Relaxed crystal structures

Zr3FeAl3Si2 (P-62m), relaxed in r2SCAN:
{"group": "P-62m", "cell": {"a": 6.615, "c": 3.928}, "sites": [["Zr", "3f", 0.3992, 0, 0], ["Fe", "1a", 0, 0, 0], ["Si", "2d", "1/3", "2/3", 0.5], ["Al", "3g", 0.7625, 0, 0.5]]}

Zr3NiAl3Si2 (P-62m), relaxed in r2SCAN:
{"group": "P-62m", "cell": {"a": 6.68, "c": 3.82}, "sites": [["Zr", "3f", 0.397, 0, 0], ["Ni", "1a", 0, 0, 0], ["Si", "2d", "1/3", "2/3", 0.5], ["Al", "3g", 0.7606, 0, 0.5]]}

Lu3NiAl3Ge2 (P-62m), relaxed in r2SCAN:
{"group": "P-62m", "cell": {"a": 6.784, "c": 4.079}, "sites": [["Lu", "3f", 0.4043, 0, 0], ["Ni", "1a", 0, 0, 0], ["Ge", "2d", "1/3", "2/3", 0.5], ["Al", "3g", 0.7704, 0, 0.5]]}
